Relaxed structures: amorphous Fe64Y20Co16

A learned potential made each cell by melting and quenching, and DFT then relaxed it at 0 K.

A cell of the glass, with its volume free (16 Co, 64 Fe and 20 Y atoms), relaxed in r2SCAN:
100
Lattice="11.5566 0 0 0 11.5566 0 0 0 11.5566" pbc="T T T"
Fe 3.458 2.875 0.072
Fe 3.341 5.457 0.154
Co 7.73 5.94 0.243
Y 9.87 7.94 0.182
Fe 7.194 0.335 0.304
Fe 1.136 6.818 0.437
Fe 5.616 6.575 1.085
Co 9.451 0.793 1.185
Y 7.7 3.12 1.376
Fe 10.799 10.324 1.381
Fe 5.178 1.875 1.467
Fe 5.649 9.09 1.533
Fe 8.214 10.04 1.482
Y 2.075 10.378 1.666
Fe 10.571 2.756 1.848
Y 1.551 4.172 1.966
Fe 10.84 6.254 2.111
Fe 2.639 1.509 2.153
Fe 4.49 4.086 2.159
Fe 7.63 7.688 2.19
Fe 8.773 5.395 2.384
Fe 0.412 8.304 2.415
Fe 0.057 0.686 2.601
Y 3.262 7.195 2.587
Co 7.326 0.472 2.735
Fe 9.665 8.695 3.148
Y 4.664 11.132 3.339
Fe 9.501 11.194 3.358
Co 5.598 8.335 3.62
Fe 10.744 4.346 3.755
Fe 0.779 6.243 3.838
Fe 9.448 2.061 3.883
Fe 7.415 9.827 3.881
Fe 0.575 2.341 4.05
Fe 0.076 10.18 3.976
Co 3.561 5.023 4.149
Y 6.488 5.72 4.097
Fe 3.184 2.639 4.16
Fe 1.921 0.411 4.385
Y 6.225 2.412 4.426
Fe 9.483 6.485 4.4
Fe 11.337 8.008 5.055
Fe 8.81 4.119 5.176
Fe 1.47 4.195 5.155
Fe 8.116 0.312 5.258
Fe 4.368 7.02 5.396
Fe 7.83 7.978 5.415
Y 2.473 9.213 5.408
Fe 10.897 0.521 5.474
Fe 9.479 9.82 5.483
Co 5.867 11.252 5.574
Fe 2.126 6.377 5.723
Co 5.611 8.926 5.804
Fe 3.734 0.932 5.995
Co 11.023 3.086 6.05
Fe 11.085 5.513 6.109
Co 1.675 2.099 6.301
Fe 8.945 2.118 6.518
Y 4.209 4.251 6.578
Fe 8.555 5.874 6.783
Fe 9.848 7.796 7.013
Fe 11.394 9.801 6.958
Fe 7.355 10.051 6.998
Co 7.207 3.957 7.102
Fe 0.759 7.446 7.26
Fe 1.652 11.445 7.327
Fe 9.302 11.48 7.541
Y 6.348 1.4 7.637
Fe 1.596 4.981 7.745
Fe 3.245 7.155 7.708
Y 6.194 6.926 7.769
Co 11.328 1.203 7.869
Fe 9.558 4.036 7.905
Y 4.397 10.193 7.981
Co 1.733 9.135 8.519
Co 0.131 3.37 8.61
Fe 10.9 5.879 8.582
Fe 9.005 9.372 8.672
Y 2.956 2.16 8.827
Co 5.607 3.848 9.008
Fe 8.769 6.851 9.155
Fe 11.064 8.271 9.189
Fe 11.258 10.783 9.225
Fe 3.681 5.261 9.335
Fe 7.196 11.18 9.514
Fe 7.645 4.731 9.637
Fe 1.502 6.73 9.581
Y 8.977 1.879 9.78
Co 2.034 10.957 9.821
Fe 1.578 4.364 10.321
Co 5.745 6.16 10.335
Fe 6.007 2.068 10.542
Y 3.604 8.139 10.737
Y 6.939 8.722 10.684
Fe 9.327 10.718 10.833
Fe 0.806 9.252 10.983
Y 10.364 4.733 11.141
Y 0.577 1.33 11.25
Y 4.415 11.468 11.217
Fe 5.461 4.197 11.466

A cell of the glass, with its volume free (16 Co, 64 Fe and 20 Y atoms), relaxed in r2SCAN:
100
Lattice="11.5969 0 0 0 11.5969 0 0 0 11.5969" pbc="T T T"
Fe 11.124 0.301 0.073
Fe 10.396 2.565 0.107
Fe 5.518 1.19 0.207
Co 8.241 1.459 0.309
Fe 1.222 4.498 0.638
Fe 3.323 2.577 1.029
Fe 1.918 0.199 1.392
Fe 6.971 5.421 1.351
Fe 4.361 4.951 1.568
Y 10.603 9.422 1.641
Fe 5.899 3.017 1.706
Fe 7.773 7.973 1.73
Y 5.039 9.657 1.713
Fe 0.408 2.288 1.841
Fe 2.034 9.267 1.783
Fe 3.076 7.043 2.081
Fe 9.694 0.648 2.175
Fe 6.974 0.751 2.205
Co 9.711 6.697 2.34
Fe 0.61 6.842 2.328
Co 4.551 0.944 2.411
Y 8.661 3.402 2.636
Co 5.529 6.856 2.63
Fe 11.393 4.665 2.66
Fe 2.181 4.232 2.802
Fe 7.952 10.28 2.854
Fe 0.454 11.528 3.207
Fe 2.298 1.749 3.28
Fe 3.081 10.877 3.428
Co 4.217 3.188 3.5
Fe 6.079 4.59 3.619
Fe 7.826 6.28 3.691
Fe 6.623 8.526 3.941
Fe 3.928 5.638 4.045
Fe 9.127 8.413 3.952
Fe 5.744 10.954 4.136
Fe 6.216 2.068 4.178
Fe 9.935 10.784 4.201
Fe 8.164 0.774 4.323
Fe 1.657 6.089 4.305
Fe 4.106 8.427 4.265
Y 11.104 2.193 4.57
Y 1.104 8.994 4.565
Co 4.114 1.12 4.846
Y 10.49 6.207 5.105
Fe 5.904 6.562 5.221
Fe 1.887 0.46 5.28
Co 7.798 10.162 5.388
Y 2.515 3.526 5.793
Fe 3.822 10.524 5.805
Y 7.772 4.028 5.855
Fe 11.368 11.082 6.014
Fe 7.897 7.62 6.064
Co 3.697 6.592 6.167
Fe 5.72 9.084 6.189
Co 9.815 9.239 6.196
Fe 6.063 0.14 6.405
Co 5.382 2.498 6.416
Co 1.27 6.933 6.428
Fe 5.061 4.808 6.724
Fe 2.983 8.567 6.989
Y 9.109 0.886 7.09
Fe 0.727 1.288 7.225
Fe 0.273 8.804 7.318
Fe 1.881 10.669 7.278
Fe 3.491 1.07 7.365
Y 10.841 3.894 7.669
Fe 5.459 7.273 7.773
Y 7.932 9.557 8.315
Fe 4.162 3.27 8.415
Y 1.922 5.581 8.549
Y 10.093 7.135 8.506
Fe 11.241 10.862 8.498
Fe 1.827 2.703 8.723
Y 7.304 5.054 8.913
Y 4.509 10.288 8.885
Y 6.457 1.649 9.092
Fe 4.584 5.482 9.207
Fe 3.506 7.672 9.25
Co 1.624 9.169 9.154
Fe 1.897 0.315 9.373
Fe 11.288 1.593 9.409
Fe 9.107 2.825 9.71
Co 9.405 0.38 9.981
Co 3.762 1.671 10.109
Co 0.254 3.883 10.188
Fe 10.383 9.675 10.33
Co 2.863 3.912 10.627
Fe 5.146 3.851 10.979
Y 5.921 7.266 10.966
Fe 8.908 7.936 11.086
Fe 1.418 1.911 11.218
Y 0.683 7.404 11.152
Fe 1.292 10.316 11.152
Fe 3.271 6.127 11.289
Fe 3.199 8.74 11.309
Fe 7.482 3.468 11.43
Fe 3.561 11.35 11.448
Y 9.736 5.293 11.544
Y 7.692 10.458 11.518

A cell of the glass, with its volume free (16 Co, 64 Fe and 20 Y atoms), relaxed in r2SCAN:
100
Lattice="11.6304 0 0 0 11.6304 0 0 0 11.6304" pbc="T T T"
Co 8.674 9.644 0.026
Fe 4.612 8.649 0.22
Fe 8.151 0.647 0.345
Fe 4.5 1.61 0.289
Fe 6.333 10.603 0.424
Fe 1.189 10.995 0.479
Fe 3.7 10.906 1.021
Fe 6.927 8.134 1.054
Fe 2.355 1.608 1.208
Co 6.332 2.472 1.368
Y 7.146 5.198 1.605
Fe 11.606 1.261 1.663
Y 0.345 4.231 1.664
Y 2.028 8.522 1.867
Y 9.801 7.224 1.988
Y 3.899 4.098 2.235
Fe 6.52 0.418 2.312
Fe 4.927 7.17 2.259
Fe 8.003 9.917 2.269
Fe 5.447 9.561 2.457
Y 9.115 2.082 2.708
Y 10.772 10.395 2.781
Fe 4.17 1.005 2.859
Fe 2.002 11.415 2.892
Co 1.446 2.208 3.2
Fe 7.055 7.784 3.45
Co 3.573 9.861 3.749
Co 5.707 5.998 4.344
Co 11.386 7.593 4.329
Y 6.13 2.67 4.42
Y 2.892 6.838 4.395
Fe 9.078 8.571 4.49
Fe 3.174 2.681 4.605
Y 8.677 5.388 4.663
Fe 1.518 9.556 4.694
Y 6.87 10.625 4.792
Co 5.095 8.449 4.865
Y 0.539 4.559 5.17
Y 0.352 0.967 5.256
Fe 9.403 11.351 5.31
Fe 4.155 4.578 5.454
Fe 10.952 9.584 5.671
Y 3.614 0.054 5.782
Fe 7.227 7.533 5.932
Fe 10.029 7.179 6.406
Fe 0.929 7.747 6.36
Co 6.177 4.963 6.511
Fe 3.245 8.759 6.593
Y 8.947 2.434 6.661
Fe 4.977 6.967 6.8
Fe 2.57 2.633 6.898
Fe 8.821 9.319 6.884
Fe 4.977 2.85 7
Fe 1.221 10.177 7.057
Co 10.456 4.899 7.396
Fe 10.724 11.358 7.434
Fe 8.184 5.258 7.511
Fe 0.203 2.999 7.638
Fe 8.299 11.503 7.603
Y 2.684 5.431 7.75
Y 5.894 9.734 7.653
Co 6.285 1.028 7.941
Fe 1.541 0.735 8.072
Fe 10.98 8.859 8.139
Co 0.146 6.589 8.192
Fe 4.023 0.938 8.513
Fe 3.088 10.333 8.544
Fe 7.02 7.128 8.556
Fe 6.868 3.306 8.74
Fe 1.795 8.237 8.742
Fe 5.4 5.386 8.876
Fe 9.549 6.471 9.123
Fe 10.87 1.447 9.203
Fe 4.298 8.021 9.192
Co 8.649 8.75 9.17
Fe 2.063 2.683 9.256
Fe 4.401 3.126 9.299
Fe 9.338 3.73 9.251
Fe 9.836 10.701 9.545
Fe 8.523 1.431 9.559
Fe 0.694 10.675 9.571
Fe 7.421 10.955 9.84
Y 0.205 4.643 10.104
Co 7.529 5.184 10.108
Fe 4.802 10.691 10.212
Fe 6.17 1.389 10.332
Fe 6.526 8.789 10.32
Fe 2.749 0.444 10.507
Fe 2.589 9.428 10.781
Y 11.29 8.327 10.9
Fe 0.736 1.666 11.045
Co 5.858 6.62 10.984
Y 3.115 6.205 11.135
Fe 8.364 7.17 11.053
Fe 5.433 4.019 11.18
Fe 7.8 3.074 11.258
Co 2.842 3.324 11.3
Fe 10.127 2.534 11.476
Co 9.502 4.948 11.503
Fe 10.478 11.57 11.611

A cell of the glass, with its volume free (16 Co, 64 Fe and 20 Y atoms), relaxed in r2SCAN:
100
Lattice="11.59 0 0 0 11.59 0 0 0 11.59" pbc="T T T"
Fe 5.451 7.337 0.06
Co 0.786 0.865 0.23
Fe 4.589 4.066 0.214
Fe 2.663 2.421 0.322
Fe 7.236 9.199 0.369
Y 9.641 11.104 0.462
Fe 6.791 5.296 0.652
Fe 8.551 3.668 0.929
Fe 9.228 5.882 1.015
Fe 9.713 8.26 1.04
Co 4.717 10.563 1.02
Fe 5.039 1.403 1.124
Y 2.833 8.626 1.087
Co 0.559 10.161 1.112
Fe 7.691 1.486 1.197
Y 2.308 5.339 1.284
Co 11.433 6.347 1.371
Fe 10.211 2.017 1.487
Co 7.503 7.333 1.845
Fe 2.651 0.466 1.882
Fe 6.813 11.07 1.979
Fe 1.002 2.733 2.249
Fe 6.189 3.372 2.162
Co 5.653 8.847 2.233
Fe 3.52 3.111 2.422
Fe 0.1 0.493 2.522
Fe 10.476 4.376 2.483
Co 0.594 8.095 2.697
Y 5.125 5.971 2.914
Fe 8.292 9.5 2.909
Fe 7.881 5.163 2.978
Fe 10.696 9.885 2.996
Fe 8.597 2.805 3.125
Fe 9.162 0.341 3.17
Fe 1.572 10.333 3.429
Fe 6.673 1.365 3.51
Co 4.434 1.753 3.944
Fe 1.971 1.361 4.045
Co 10.94 2.416 4.035
Y 9.714 7.18 4.043
Y 4.566 10.753 4.045
Fe 6.744 7.956 4.056
Y 0.946 5.225 4.221
Fe 6.823 3.554 4.698
Y 2.975 7.916 4.746
Fe 7.378 11.098 4.693
Fe 9.437 4.3 4.825
Fe 11.401 0.14 4.962
Fe 0.265 8.906 5.069
Fe 9.553 10.179 5.143
Fe 8.671 1.557 5.191
Y 3.961 3.942 5.329
Fe 7.205 5.84 5.277
Fe 1.962 10.614 5.8
Co 3.127 1.105 5.999
Fe 1.233 2.822 5.969
Fe 10.645 2.033 6.641
Fe 11.043 4.422 6.622
Co 0.002 6.793 6.551
Y 7.24 9.195 6.625
Y 5.899 1.559 6.682
Fe 8.322 3.367 6.712
Fe 10.149 8.516 6.846
Fe 6.209 4.537 7.03
Fe 11.417 10.445 7.133
Fe 1.643 8.525 7.243
Fe 1.153 0.868 7.452
Y 2.133 5.468 7.706
Y 8.932 0.382 7.812
Y 4.95 7.103 7.788
Fe 3.086 2.515 7.86
Y 8.619 6.141 7.862
Y 3.845 10.739 8.079
Co 0.68 3.085 8.396
Fe 9.865 3.237 8.651
Co 11.05 5.316 8.796
Fe 0.091 7.613 8.798
Fe 7.297 3.173 8.859
Fe 4.764 4.004 8.876
Fe 2.697 7.946 9.55
Fe 11.063 1.185 9.611
Fe 6.572 8.623 9.577
Y 9.37 9.139 9.562
Fe 1.921 1.554 9.777
Y 1.046 10.303 9.8
Fe 6.267 5.506 9.9
Fe 4.375 2.01 10.096
Co 2.659 3.984 10.082
Fe 8.605 4.669 10.338
Y 6.488 0.035 10.388
Co 3.853 6.026 10.422
Fe 1.282 6.192 10.431
Fe 8.864 2.074 10.59
Fe 10.299 6.6 10.596
Fe 4.557 9.356 10.55
Fe 7.908 7.097 10.897
Fe 3.346 0.034 11.097
Fe 6.559 2.977 11.117
Y 11.408 3.728 11.189
Co 0.304 8.104 11.467
